Relaxed crystal structures

MnHf2N4 (Fd-3m), relaxed in r2SCAN:
{"group": "Fd-3m", "origin": 2, "cell": {"a": 8.808}, "sites": [["Mn", "8a", 0.125, 0.125, 0.125], ["Hf", "16d", 0.5, 0.5, 0.5], ["N", "32e", 0.2521, 0.2521, 0.2521]]}

Hf3WN6 (Ia-3), relaxed in r2SCAN:
{"group": "Ia-3", "cell": {"a": 9.918}, "sites": [["W", "8b", 0.25, 0.25, 0.25], ["Hf", "24d", 0.4581, 0, 0.25], ["N", "48e", 0.3858, 0.165, 0.3794]]}

LaHf2N4 (Pnma), relaxed in r2SCAN:
{"group": "Pnma", "cell": {"a": 9.891, "b": 3.286, "c": 11.558}, "sites": [["La", "4c", 0.753, 0.25, 0.6525], ["Hf", "4c", 0.4218, 0.25, 0.1086], ["Hf", "4c", 0.4241, 0.25, 0.6067], ["N", "4c", 0.2104, 0.25, 0.1622], ["N", "4c", 0.1195, 0.25, 0.479], ["N", "4c", 0.5181, 0.25, 0.7832], ["N", "4c", 0.4248, 0.25, 0.4227]]}

LaHf2N4 (P21/c), no spin, relaxed in r2SCAN:
{"group": "P2_1/c", "cell": {"a": 3.328, "b": 11.948, "c": 9.713, "beta": 91.23}, "sites": [["La", "4e", 0.1858, 0.1406, 0.2306], ["Hf", "4e", 0.2724, 0.6366, 0.594], ["Hf", "4e", 0.2727, 0.108, 0.5659], ["N", "4e", 0.2388, 0.2272, 0.9657], ["N", "4e", 0.2444, 0.6641, 0.8042], ["N", "4e", 0.2793, 0.5687, 0.097], ["N", "4e", 0.3937, 0.5147, 0.4272]]}

Hf7Ta2C4N5 (Fm-3m), relaxed in r2SCAN:
{"group": "Fm-3m", "cell": {"a": 13.628}, "sites": [["Ta", "24e", 0.1677, 0, 0], ["Hf", "32f", 0.1637, 0.1637, 0.1637], ["Hf", "48i", 0.5, 0.1695, 0.1695], ["Hf", "4b", 0.5, 0.5, 0.5], ["C", "48h", 0, 0.1658, 0.1658], ["N", "4a", 0, 0, 0], ["N", "24e", 0.3342, 0, 0], ["N", "32f", 0.3346, 0.3346, 0.3346]]}

Hf13Ta2WC9N7 (P4/mmm), relaxed in r2SCAN:
{"group": "P4/mmm", "cell": {"a": 9.096, "c": 9.133}, "sites": [["W", "2g", 0, 0, 0.2759], ["Ta", "4l", 0.254, 0, 0], ["Hf", "8r", 0.2435, 0.2435, 0.2436], ["Hf", "4n", 0.2499, 0.5, 0], ["Hf", "4m", 0.252, 0, 0.5], ["Hf", "4i", 0, 0.5, 0.2499], ["Hf", "4o", 0.2489, 0.5, 0.5], ["Hf", "2h", 0.5, 0.5, 0.2482], ["C", "4j", 0.2464, 0.2464, 0], ["C", "8s", 0.2464, 0, 0.2481], ["C", "2f", 0, 0.5, 0], ["C", "1b", 0, 0, 0.5], ["C", "1c", 0.5, 0.5, 0], ["C", "2e", 0, 0.5, 0.5], ["N", "1a", 0, 0, 0], ["N", "4k", 0.252, 0.252, 0.5], ["N", "8t", 0.2532, 0.5, 0.253], ["N", "1d", 0.5, 0.5, 0.5]]}

Hf26Ta4W2C19N13 (P4/mmm), relaxed in r2SCAN:
{"group": "P4/mmm", "cell": {"a": 9.102, "c": 9.14}, "sites": [["W", "2g", 0, 0, 0.2758], ["Ta", "4l", 0.2539, 0, 0], ["Hf", "8r", 0.2436, 0.2436, 0.2438], ["Hf", "4n", 0.2503, 0.5, 0], ["Hf", "4m", 0.2521, 0, 0.5], ["Hf", "4i", 0, 0.5, 0.25], ["Hf", "4o", 0.2509, 0.5, 0.5], ["Hf", "2h", 0.5, 0.5, 0.2507], ["C", "4j", 0.2465, 0.2465, 0], ["C", "8s", 0.2464, 0, 0.2481], ["C", "2f", 0, 0.5, 0], ["C", "1b", 0, 0, 0.5], ["C", "1c", 0.5, 0.5, 0], ["C", "2e", 0, 0.5, 0.5], ["N", "1a", 0, 0, 0], ["N", "4k", 0.2512, 0.2512, 0.5], ["N", "8t", 0.2521, 0.5, 0.2521], ["C", "1d", 0.5, 0.5, 0.5]]}

Hf26Ta4Mo2C19N13 (P4/mmm), relaxed in r2SCAN:
{"group": "P4/mmm", "cell": {"a": 9.108, "c": 9.137}, "sites": [["Mo", "2g", 0, 0, 0.2763], ["Ta", "4l", 0.2523, 0, 0], ["Hf", "8r", 0.2432, 0.2432, 0.2439], ["Hf", "4n", 0.2501, 0.5, 0], ["Hf", "4m", 0.2522, 0, 0.5], ["Hf", "4i", 0, 0.5, 0.2498], ["Hf", "4o", 0.2512, 0.5, 0.5], ["Hf", "2h", 0.5, 0.5, 0.25], ["C", "4j", 0.2464, 0.2464, 0], ["C", "8s", 0.2488, 0, 0.2483], ["C", "2f", 0, 0.5, 0], ["C", "1b", 0, 0, 0.5], ["C", "1c", 0.5, 0.5, 0], ["C", "2e", 0, 0.5, 0.5], ["N", "1a", 0, 0, 0], ["N", "4k", 0.2509, 0.2509, 0.5], ["N", "8t", 0.2523, 0.5, 0.2522], ["C", "1d", 0.5, 0.5, 0.5]]}

Hf26Ta2Mo4C19N13 (P4/mmm), relaxed in r2SCAN:
{"group": "P4/mmm", "cell": {"a": 9.132, "c": 9.086}, "sites": [["Ta", "2g", 0, 0, 0.2279], ["Mo", "4l", 0.2793, 0, 0], ["Hf", "8r", 0.2423, 0.2423, 0.2408], ["Hf", "4n", 0.252, 0.5, 0], ["Hf", "4m", 0.2464, 0, 0.5], ["Hf", "4i", 0, 0.5, 0.2524], ["Hf", "4o", 0.2507, 0.5, 0.5], ["Hf", "2h", 0.5, 0.5, 0.2519], ["C", "4j", 0.2493, 0.2493, 0], ["C", "8s", 0.2478, 0, 0.248], ["C", "2f", 0, 0.5, 0], ["C", "1b", 0, 0, 0.5], ["C", "1c", 0.5, 0.5, 0], ["C", "2e", 0, 0.5, 0.5], ["N", "1a", 0, 0, 0], ["N", "4k", 0.2521, 0.2521, 0.5], ["N", "8t", 0.251, 0.5, 0.2518], ["C", "1d", 0.5, 0.5, 0.5]]}

Hf26Nb2Mo4C19N13 (P4/mmm), relaxed in r2SCAN:
{"group": "P4/mmm", "cell": {"a": 9.135, "c": 9.094}, "sites": [["Nb", "2g", 0, 0, 0.2265], ["Mo", "4l", 0.2793, 0, 0], ["Hf", "8r", 0.2418, 0.2418, 0.2407], ["Hf", "4n", 0.2519, 0.5, 0], ["Hf", "4m", 0.2462, 0, 0.5], ["Hf", "4i", 0, 0.5, 0.2525], ["Hf", "4o", 0.2506, 0.5, 0.5], ["Hf", "2h", 0.5, 0.5, 0.2517], ["C", "4j", 0.249, 0.249, 0], ["C", "8s", 0.2501, 0, 0.2482], ["C", "2f", 0, 0.5, 0], ["C", "1b", 0, 0, 0.5], ["C", "1c", 0.5, 0.5, 0], ["C", "2e", 0, 0.5, 0.5], ["N", "1a", 0, 0, 0], ["N", "4k", 0.2522, 0.2522, 0.5], ["N", "8t", 0.2513, 0.5, 0.2519], ["C", "1d", 0.5, 0.5, 0.5]]}

Hf26Nb2Mo4C19N13 (Pmmm), relaxed in r2SCAN:
{"group": "Pmmm", "cell": {"a": 9.129, "b": 9.151, "c": 9.073}, "sites": [["Nb", "2j", 0.2457, 0, 0.5], ["Mo", "2i", 0.2784, 0, 0], ["Mo", "2m", 0, 0.2788, 0], ["Hf", "2q", 0, 0, 0.231], ["Hf", "8A", 0.2437, 0.2437, 0.2427], ["Hf", "2k", 0.2515, 0.5, 0], ["Hf", "2o", 0.5, 0.2518, 0], ["Hf", "2n", 0, 0.2452, 0.5], ["Hf", "2r", 0, 0.5, 0.2518], ["Hf", "2s", 0.5, 0, 0.2541], ["Hf", "2l", 0.2504, 0.5, 0.5], ["Hf", "2p", 0.5, 0.2486, 0.5], ["Hf", "2t", 0.5, 0.5, 0.2518], ["C", "4y", 0.2494, 0.2496, 0], ["C", "4w", 0.2502, 0, 0.2491], ["C", "4u", 0, 0.2502, 0.2489], ["C", "1b", 0.5, 0, 0], ["C", "1e", 0, 0.5, 0], ["C", "1c", 0, 0, 0.5], ["C", "1f", 0.5, 0.5, 0], ["C", "1d", 0.5, 0, 0.5], ["C", "1g", 0, 0.5, 0.5], ["C", "1h", 0.5, 0.5, 0.5], ["N", "1a", 0, 0, 0], ["N", "4z", 0.2526, 0.2544, 0.5], ["N", "4x", 0.2506, 0.5, 0.2514], ["N", "4v", 0.5, 0.2501, 0.2521]]}
